Relaxed structures from a DFT study of interstitial Cl in Al7BN8 (Cm)

They can include metastable forms and reference structures, such as a clean host or a free molecule. Learned potentials proposed many of the starting structures, and made any amorphous part.

A periodic cell (Al42B6ClN48, charge +2, net moment 1 μB), relaxed in DD-RSH-CAM:
97
Lattice="9.7657 0 0.0055 4.8829 -9.1373 0.0027 -0.0177 0 -10.5579" pbc="T T T"
N 3.089 -0.009 -10.549
Al 7.228 -4.62 -10.071
Al 2.56 -4.521 -9.884
Al 7.322 -7.674 -9.67
N 5.434 -4.559 -9.727
N 10.474 -4.613 -9.714
Al 7.305 -1.556 -9.729
Al 2.419 -1.495 -9.697
N 5.439 -1.537 -9.696
N 5.443 -7.657 -9.633
N 10.325 -7.595 -9.625
Al 12.2 -7.577 -9.642
N 10.303 -1.534 -9.63
Cl 8.189 -4.788 -8.081
N 2.951 -4.32 -8.062
Al 4.82 -4.54 -7.965
Al 4.81 -1.4 -7.971
Al 4.917 -7.627 -7.865
Al 9.764 -7.643 -7.869
Al 10.751 -4.643 -7.888
N 7.844 -7.812 -7.797
N 7.794 -1.647 -7.838
Al 9.793 -1.595 -7.848
N 2.949 -1.288 -7.845
N 12.769 -7.534 -7.738
N 5.509 -2.926 -7.159
B 6.956 -2.629 -7.094
B 2.413 -0.015 -7.066
N 5.457 -6.047 -7.042
N 10.426 -3.075 -6.951
Al 2.526 -2.866 -6.987
N 0.75 -0.022 -7.03
N 5.495 -0.001 -7.017
Al 7.319 -0.026 -6.958
Al 7.243 -6.345 -6.863
N 10.681 -6.244 -6.938
B 12.133 -6.565 -6.745
N 7.411 -3.45 -5.978
N 12.747 -6.204 -5.403
N 2.968 -0.029 -5.42
Al 4.868 -6.122 -5.286
N 3.119 -3.066 -5.271
Al 4.979 -3.067 -5.274
Al 0.123 -0.026 -5.262
Al 4.856 -0.029 -5.292
N 7.998 -0.03 -5.258
N 8.007 -6.157 -5.237
Al 9.876 -6.137 -5.219
Al 9.919 -3.072 -5.181
N 8.051 -3.008 -4.839
N 10.375 -7.689 -4.354
N 5.495 -7.611 -4.38
Al 2.517 -4.582 -4.378
N 5.47 -4.619 -4.383
Al 2.512 -1.555 -4.365
N 5.515 -1.53 -4.387
Al 7.374 -7.656 -4.342
Al 12.245 -7.709 -4.304
Al 7.355 -4.697 -4.297
N 10.428 -4.619 -4.348
N 10.421 -1.531 -4.331
Al 7.371 -1.388 -4.211
Al 4.959 -7.653 -2.591
Al 9.832 -7.632 -2.582
Al 4.95 -4.588 -2.596
Al 9.85 -4.617 -2.578
N 3.049 -4.482 -2.552
N 3.042 -1.657 -2.551
Al 4.951 -1.55 -2.601
Al 9.855 -1.51 -2.563
N 12.809 -7.773 -2.507
N 7.92 -7.535 -2.54
N 7.919 -4.777 -2.488
N 7.934 -1.346 -2.446
B 7.36 -6.168 -1.758
N 5.702 -6.125 -1.762
N 5.567 -3.065 -1.77
N 10.578 -3.057 -1.758
B 2.459 -3.004 -1.767
Al 7.401 -3.048 -1.779
N 10.429 -6.129 -1.725
Al 12.261 -6.123 -1.731
N 0.66 -0.008 -1.703
Al 2.492 -0.02 -1.716
N 5.701 -0.018 -1.749
B 7.34 -0.005 -1.692
N 2.988 -2.978 -0.264
N 7.861 -6.185 -0.224
N 12.72 -9.126 -0.099
Al 4.864 -3.015 -0.081
Al 9.862 -9.124 -0.017
Al 4.975 -6.152 -0.03
Al 9.773 -6.101 -0.014
N 12.895 -6.126 -0.002
N 7.999 -3.061 -0.027
Al 9.889 -3.08 0.004
Al 9.733 -0.019 0.001

A periodic cell (Al42B6ClN48, charge +1), relaxed in DD-RSH-CAM:
97
Lattice="9.7657 0 0.0055 4.8829 -9.1373 0.0027 -0.0177 0 -10.5579" pbc="T T T"
N 3.086 -0.009 -10.555
Al 7.235 -4.617 -10.044
Al 2.554 -4.529 -9.882
Al 7.323 -7.677 -9.67
N 5.432 -4.576 -9.747
N 10.463 -4.618 -9.714
Al 7.31 -1.56 -9.72
Al 2.42 -1.498 -9.699
N 5.442 -1.523 -9.722
N 5.443 -7.665 -9.633
N 10.328 -7.596 -9.623
Al 12.203 -7.586 -9.641
N 10.306 -1.537 -9.636
N 2.942 -4.354 -8.065
Cl 8.161 -4.721 -8.012
Al 4.817 -4.544 -7.983
Al 4.803 -1.405 -7.994
Al 4.911 -7.637 -7.864
Al 9.77 -7.65 -7.865
Al 10.754 -4.643 -7.887
N 7.809 -1.644 -7.855
N 2.945 -1.288 -7.855
N 7.852 -7.802 -7.807
Al 9.795 -1.605 -7.849
N 12.766 -7.548 -7.738
N 5.453 -2.946 -7.28
B 6.92 -2.601 -7.061
B 2.41 -0.02 -7.053
N 5.455 -6.059 -7.046
N 10.46 -3.074 -6.958
Al 2.575 -2.88 -6.98
Al 7.328 -0.054 -6.953
N 0.76 -0.025 -7.03
N 5.499 -0.013 -7.021
Al 7.242 -6.347 -6.875
N 10.679 -6.248 -6.941
B 12.136 -6.57 -6.747
N 7.095 -3.145 -5.798
N 12.749 -6.22 -5.406
N 2.97 -0.016 -5.439
Al 4.867 -6.134 -5.284
N 3.2 -3.07 -5.279
Al 5.168 -3.079 -5.329
Al 0.131 -0.05 -5.259
Al 4.859 -0.035 -5.292
N 7.996 -6.119 -5.248
Al 9.878 -6.119 -5.222
Al 9.913 -3.08 -5.195
N 8.004 -0.058 -5.249
N 8.117 -3.036 -4.788
N 10.366 -7.677 -4.362
N 5.498 -7.629 -4.387
Al 7.375 -7.642 -4.352
Al 2.56 -4.563 -4.388
Al 2.555 -1.575 -4.38
Al 12.24 -7.73 -4.312
N 5.436 -4.669 -4.34
Al 7.33 -4.659 -4.295
N 10.466 -4.62 -4.347
N 5.484 -1.496 -4.346
N 10.46 -1.543 -4.335
Al 7.361 -1.449 -4.228
Al 4.96 -7.655 -2.599
Al 9.831 -7.633 -2.588
Al 4.941 -4.591 -2.581
Al 9.849 -4.62 -2.591
Al 4.945 -1.548 -2.593
Al 9.855 -1.513 -2.581
N 12.81 -7.763 -2.515
N 7.919 -7.535 -2.545
N 7.915 -4.791 -2.481
N 3.037 -4.462 -2.529
N 3.039 -1.661 -2.545
N 7.928 -1.328 -2.442
B 7.354 -6.157 -1.76
N 5.706 -6.137 -1.757
N 5.568 -3.066 -1.766
N 10.57 -3.062 -1.761
B 2.458 -3.027 -1.776
Al 7.403 -3.043 -1.786
N 10.425 -6.129 -1.725
Al 12.256 -6.122 -1.734
N 0.658 -0.011 -1.708
Al 2.49 -0.026 -1.724
N 5.703 -0.008 -1.748
B 7.342 -0.012 -1.692
N 2.987 -2.985 -0.254
N 7.864 -6.183 -0.204
N 12.723 -9.127 -0.099
Al 4.866 -3.018 -0.077
Al 9.861 -9.118 -0.026
Al 4.974 -6.162 -0.033
Al 9.771 -6.104 -0.013
N 12.891 -6.133 -0.004
N 7.998 -3.065 -0.032
Al 9.886 -3.082 0.001
Al 9.732 -0.026 -0.003

A periodic cell (Al42B6ClN48, net moment 1 μB), relaxed in DD-RSH-CAM:
97
Lattice="9.7657 0 0.0055 4.8829 -9.1373 0.0027 -0.0177 0 -10.5579" pbc="T T T"
Al 5.003 -6.109 -10.55
N 12.875 -6.062 -10.518
Al 4.821 -3.072 -10.546
N 8.014 -3.055 -10.544
N 3.104 -0.013 -10.545
Al 4.982 -0.022 -10.53
Al 2.485 -4.421 -9.883
Al 7.337 -7.662 -9.651
N 5.588 -4.584 -9.718
Al 7.433 -4.574 -9.688
N 5.441 -7.656 -9.63
N 10.348 -7.612 -9.613
Al 12.222 -7.594 -9.62
N 10.39 -4.591 -9.644
N 5.467 -1.566 -9.638
Al 7.346 -1.588 -9.636
Al 2.495 -1.522 -9.648
N 10.375 -1.518 -9.641
N 3.487 -3.304 -8.582
Al 5.164 -4.445 -7.955
Al 4.855 -1.579 -7.876
Al 9.83 -1.539 -7.869
N 7.854 -7.681 -7.802
Al 9.75 -7.728 -7.85
Al 4.913 -7.61 -7.842
Al 9.859 -4.612 -7.847
N 7.936 -4.474 -7.802
N 7.931 -1.722 -7.791
N 2.954 -1.115 -7.758
N 12.728 -7.68 -7.714
Cl 2.909 -5.101 -7.64
Al 2.491 -2.755 -7.053
N 5.644 -9.113 -7.002
B 7.294 -9.04 -7.011
Al 7.348 -6.082 -6.97
N 5.493 -6.049 -7.022
N 10.445 -3.066 -7.019
N 5.789 -3.022 -6.983
B 7.37 -3.047 -6.976
N 5.493 -0.084 -6.987
N 10.505 -6.278 -6.926
Al 7.324 -0.169 -6.939
B 12.042 -6.6 -6.745
N 7.827 -9.117 -5.388
N 7.881 -3.088 -5.385
N 12.681 -6.285 -5.317
Al 4.85 -6.14 -5.285
N 3.118 -3.07 -5.343
Al 5.004 -3.078 -5.271
Al 9.768 -3.083 -5.291
Al 0.084 -0.027 -5.258
Al 4.838 -0.046 -5.271
Al 9.816 -6.167 -5.194
N 7.958 -6.119 -5.236
N 7.972 -0.079 -5.22
N 5.457 -7.623 -4.351
Al 2.464 -4.588 -4.427
N 5.458 -4.63 -4.374
Al 7.346 -4.628 -4.359
N 10.358 -4.594 -4.382
Al 2.474 -1.562 -4.415
N 10.362 -1.577 -4.379
N 5.476 -1.545 -4.354
Al 12.209 -7.776 -4.264
N 10.333 -7.707 -4.31
Al 7.336 -7.607 -4.345
Al 7.354 -1.558 -4.338
Al 4.943 -7.656 -2.569
Al 4.935 -4.579 -2.591
Al 9.829 -4.605 -2.593
N 3.021 -4.484 -2.607
N 3.016 -1.639 -2.611
Al 4.938 -1.566 -2.581
Al 9.815 -1.529 -2.598
N 12.789 -7.796 -2.463
Al 9.807 -7.637 -2.542
N 7.895 -7.5 -2.509
N 7.907 -4.724 -2.522
N 7.901 -1.422 -2.503
N 10.557 -3.058 -1.789
B 2.44 -3 -1.833
N 5.696 -6.12 -1.746
B 7.335 -6.124 -1.727
N 10.426 -6.112 -1.715
Al 12.264 -6.11 -1.715
N 5.528 -3.073 -1.72
Al 7.363 -3.075 -1.697
N 0.646 -0.031 -1.718
Al 2.484 -0.027 -1.713
N 5.692 -0.031 -1.719
B 7.323 -0.03 -1.688
N 2.948 -2.982 -0.398
N 7.888 -6.13 -0.141
N 7.849 -0.018 -0.095
Al 9.781 -6.116 0.004
Al 9.896 -3.041 -0.008
Al 9.751 -0.025 0.005

A periodic cell (Al42B6ClN48, charge -1), relaxed in DD-RSH-CAM:
97
Lattice="9.7657 0 0.0055 4.8829 -9.1373 0.0027 -0.0177 0 -10.5579" pbc="T T T"
Al 5.011 -6.107 -10.543
Al 9.771 -6.11 -10.548
N 12.883 -6.061 -10.512
Al 4.777 -3.051 -10.481
N 8.038 -3.061 -10.542
N 3.119 -0.047 -10.526
Al 4.997 -0.021 -10.532
Al 9.762 -0.038 -10.546
Al 2.525 -4.4 -9.848
N 5.597 -4.587 -9.717
Al 7.432 -4.571 -9.674
N 5.528 -1.532 -9.656
N 5.45 -7.66 -9.628
Al 7.345 -7.685 -9.641
N 10.352 -7.607 -9.614
Al 12.23 -7.598 -9.622
N 10.408 -4.593 -9.641
Al 2.566 -1.606 -9.593
Al 7.375 -1.584 -9.639
N 10.405 -1.529 -9.635
N 3.556 -3.177 -8.68
Al 5.058 -4.401 -7.984
Al 4.804 -1.614 -7.928
Al 9.857 -1.535 -7.864
N 7.843 -7.662 -7.792
Al 9.738 -7.74 -7.848
Al 4.906 -7.598 -7.841
Al 9.863 -4.612 -7.847
N 7.949 -4.468 -7.797
N 7.95 -1.726 -7.789
N 12.726 -7.7 -7.727
N 2.922 -1.073 -7.709
Cl 2.863 -5.129 -7.611
Al 2.526 -2.774 -7.101
N 5.627 -9.09 -6.985
B 7.276 -9.023 -6.982
Al 7.325 -6.059 -6.975
N 5.466 -6.023 -7.029
B 7.369 -3.053 -6.991
N 10.463 -3.069 -7.021
N 5.792 -3.026 -6.994
Al 7.31 -0.179 -6.95
N 5.477 -0.105 -6.998
N 10.477 -6.287 -6.926
B 12.038 -6.586 -6.762
N 7.82 -9.099 -5.362
N 3.12 -3.075 -5.357
N 7.882 -3.087 -5.381
N 12.679 -6.289 -5.304
Al 4.844 -6.131 -5.285
Al 5.007 -3.075 -5.284
Al 9.771 -3.082 -5.301
Al 4.831 -0.053 -5.279
Al 0.068 -0.02 -5.253
Al 9.799 -6.172 -5.201
N 7.939 -6.115 -5.232
N 7.958 -0.077 -5.22
Al 2.463 -4.594 -4.441
N 5.457 -4.623 -4.367
Al 7.34 -4.622 -4.353
N 10.352 -4.6 -4.39
Al 2.474 -1.561 -4.432
N 10.358 -1.574 -4.386
N 5.475 -1.547 -4.352
Al 12.202 -7.772 -4.263
N 10.325 -7.708 -4.312
N 5.449 -7.617 -4.344
Al 7.328 -7.602 -4.329
Al 7.351 -1.56 -4.337
Al 4.942 -7.657 -2.561
Al 4.932 -4.571 -2.579
Al 9.821 -4.609 -2.601
N 3.017 -4.498 -2.63
N 3.015 -1.644 -2.631
Al 4.936 -1.575 -2.574
Al 9.813 -1.533 -2.604
N 12.789 -7.796 -2.46
Al 9.807 -7.639 -2.542
N 7.894 -7.507 -2.493
N 7.902 -4.728 -2.517
N 7.901 -1.424 -2.502
B 2.431 -3.025 -1.86
N 10.544 -3.066 -1.812
N 5.696 -6.122 -1.742
B 7.337 -6.13 -1.715
N 10.425 -6.112 -1.717
Al 12.266 -6.103 -1.708
N 5.519 -3.072 -1.692
Al 7.356 -3.076 -1.681
Al 2.493 -0.053 -1.697
N 0.653 -0.038 -1.721
N 5.697 -0.028 -1.724
B 7.333 -0.026 -1.686
N 2.924 -3.007 -0.453
N 7.893 -6.137 -0.133
N 7.878 -0.014 -0.103
Al 9.927 -3.046 -0.01

A periodic cell (Al42B6ClN48, charge +5), relaxed in DD-RSH-CAM:
97
Lattice="9.7657 0 0.0055 4.8829 -9.1373 0.0027 -0.0177 0 -10.5579" pbc="T T T"
Al 10.451 -6.1 -10.488
N 12.63 -6.124 -10.51
N 7.945 -3.095 -10.512
Al 9.834 -3.105 -10.514
N 7.956 -6.02 -10.189
Cl 5.679 -7.605 -9.702
Al 12.277 -7.765 -9.642
N 10.215 -7.675 -9.562
N 10.368 -4.584 -9.555
N 5.345 -4.548 -9.607
N 5.507 -1.593 -9.62
Al 2.426 -1.508 -9.648
Al 7.369 -1.537 -9.625
N 10.305 -1.517 -9.64
Al 2.472 -4.516 -9.522
Al 8.261 -7.998 -9.318
Al 7.11 -4.101 -9.264
N 12.891 -7.965 -8.004
Al 4.856 -4.621 -7.765
Al 9.774 -4.523 -7.803
N 7.884 -1.809 -7.792
Al 4.946 -1.537 -7.841
Al 9.798 -1.542 -7.837
N 3.027 -1.361 -7.814
N 2.969 -4.666 -7.687
N 7.882 -4.477 -7.681
N 8.052 -7.758 -7.587
Al 4.831 -7.71 -7.574
Al 10.06 -7.605 -7.619
N 5.488 -6.142 -6.987
N 5.672 -3.09 -7.023
N 10.397 -3.03 -6.974
Al 7.382 -0.189 -6.973
N 0.859 -0.045 -6.977
Al 7.34 -6.128 -6.94
N 10.61 -5.987 -6.916
B 7.317 -3.06 -6.918
Al 2.451 -2.946 -6.931
B 2.47 -0.053 -6.901
N 5.564 -0.075 -6.937
B 12.072 -5.675 -6.725
N 12.695 -6.025 -5.39
N 7.826 -3.035 -5.395
N 2.957 -0.053 -5.37
Al 4.84 -6.075 -5.254
Al 4.965 -3.037 -5.268
Al 9.722 -3.046 -5.265
N 8.005 -0.023 -5.262
N 7.954 -6.095 -5.23
Al 9.805 -6.073 -5.182
N 3.097 -3.035 -5.234
Al 0.103 -0.052 -5.225
Al 4.849 -0.042 -5.248
Al 12.202 -7.665 -4.433
N 5.439 -7.599 -4.391
Al 7.312 -7.623 -4.443
N 10.33 -7.641 -4.379
N 5.45 -4.579 -4.386
Al 7.312 -4.574 -4.441
Al 7.338 -1.498 -4.362
Al 2.433 -4.48 -4.323
N 10.328 -4.537 -4.323
Al 2.456 -1.575 -4.332
N 10.356 -1.58 -4.345
N 5.467 -1.526 -4.347
Al 4.883 -4.494 -2.657
N 12.749 -7.77 -2.569
Al 4.877 -7.684 -2.646
Al 9.79 -7.626 -2.62
N 7.831 -7.485 -2.595
N 7.831 -4.714 -2.59
Al 9.783 -4.584 -2.573
Al 4.899 -1.571 -2.606
Al 9.809 -1.565 -2.612
N 2.99 -4.448 -2.491
N 2.983 -1.688 -2.49
N 7.889 -1.422 -2.523
B 7.187 -6.094 -2.156
N 5.608 -6.085 -1.829
Al 12.208 -6.127 -1.834
N 0.627 -0.024 -1.761
N 5.681 -0.02 -1.816
B 7.293 -0.047 -1.827
N 10.351 -6.122 -1.713
B 2.395 -3.053 -1.704
N 5.487 -3.062 -1.698
N 10.531 -3.073 -1.701
Al 7.315 -3.048 -1.699
Al 2.458 -0.028 -1.724
N 7.715 -6.073 -0.69
Al 4.759 -5.849 -0.169
Al 9.61 -0.265 -0.178
N 7.778 -0.052 -0.222
N 2.931 -3.058 -0.088
Al 5.122 -0.138 -0.087
Al 4.803 -3.003 -0.01
N 3.209 -0.066 -0.029

A periodic cell (Al42B6ClN48, charge +3), relaxed in DD-RSH-CAM:
97
Lattice="9.7657 0 0.0055 4.8829 -9.1373 0.0027 -0.0177 0 -10.5579" pbc="T T T"
N 3.092 -0.011 -10.555
Al 7.238 -4.625 -10.066
Al 2.571 -4.527 -9.884
Al 7.307 -1.547 -9.75
Al 7.323 -7.683 -9.666
N 5.443 -4.556 -9.718
N 10.482 -4.619 -9.728
Al 2.437 -1.498 -9.704
N 5.442 -1.548 -9.679
N 5.444 -7.659 -9.636
N 10.331 -7.598 -9.624
Al 12.204 -7.572 -9.649
N 10.321 -1.531 -9.648
Cl 8.194 -4.834 -8.101
N 2.971 -4.33 -8.058
Al 4.848 -4.54 -7.958
Al 9.767 -7.654 -7.874
Al 4.919 -7.618 -7.872
Al 10.738 -4.658 -7.911
N 7.825 -1.591 -7.889
Al 9.819 -1.569 -7.878
Al 4.831 -1.416 -7.949
N 7.852 -7.825 -7.793
N 2.964 -1.301 -7.839
N 12.774 -7.519 -7.738
N 5.614 -2.937 -7.088
B 7.03 -2.536 -7.12
B 2.412 -0.021 -7.054
Al 12.201 -9.134 -6.964
N 5.461 -6.046 -7.037
N 10.429 -3.074 -6.992
Al 2.538 -2.879 -7.007
N 0.759 -0.019 -7.032
N 5.496 -0.006 -7.006
Al 7.243 -6.362 -6.876
N 10.678 -6.244 -6.939
B 12.133 -6.556 -6.75
N 7.668 -3.289 -6.044
N 12.742 -6.196 -5.403
N 2.946 -0.037 -5.425
Al 4.866 -6.125 -5.29
N 3.092 -3.077 -5.271
Al 0.104 -0.027 -5.273
Al 4.836 -0.023 -5.292
N 7.981 -0.036 -5.26
N 7.989 -6.15 -5.24
Al 9.863 -6.148 -5.23
Al 4.955 -3.057 -5.24
Al 10.031 -3.106 -5.233
N 7.854 -3.018 -4.845
N 10.365 -7.688 -4.357
N 5.482 -7.618 -4.382
Al 2.509 -4.601 -4.371
N 5.485 -4.615 -4.383
Al 2.493 -1.557 -4.365
N 10.363 -1.564 -4.354
N 5.468 -1.516 -4.364
Al 7.358 -7.671 -4.346
Al 12.239 -7.694 -4.308
N 10.398 -4.626 -4.35
Al 7.338 -4.804 -4.186
Al 7.303 -1.323 -4.168
Al 4.947 -7.654 -2.591
Al 9.825 -7.635 -2.58
Al 4.938 -4.585 -2.584
Al 9.857 -4.619 -2.559
N 3.038 -4.479 -2.555
N 3.014 -1.658 -2.558
Al 4.918 -1.545 -2.577
Al 9.84 -1.516 -2.562
N 12.797 -7.776 -2.513
N 7.91 -7.531 -2.546
N 7.931 -4.767 -2.45
N 7.922 -1.353 -2.438
N 5.706 -6.126 -1.765
N 5.556 -3.062 -1.767
N 10.577 -3.058 -1.765
B 2.448 -3.016 -1.771
B 7.352 -6.185 -1.738
N 10.428 -6.136 -1.728
Al 12.257 -6.129 -1.727
Al 7.387 -3.039 -1.75
N 0.651 -0.011 -1.717
Al 2.481 -0.019 -1.714
N 5.695 -0.018 -1.742
B 7.335 -0.003 -1.681
N 2.99 -2.984 -0.267
N 7.859 -6.197 -0.221
N 12.719 -9.12 -0.113
Al 4.863 -3.02 -0.072
Al 9.86 -9.13 -0.005
Al 4.982 -6.15 -0.024
Al 9.774 -6.109 -0.017
N 12.905 -6.127 -0.008
N 8.008 -3.06 -0.018
Al 9.898 -3.081 0.004
Al 9.736 -0.017 -0.007
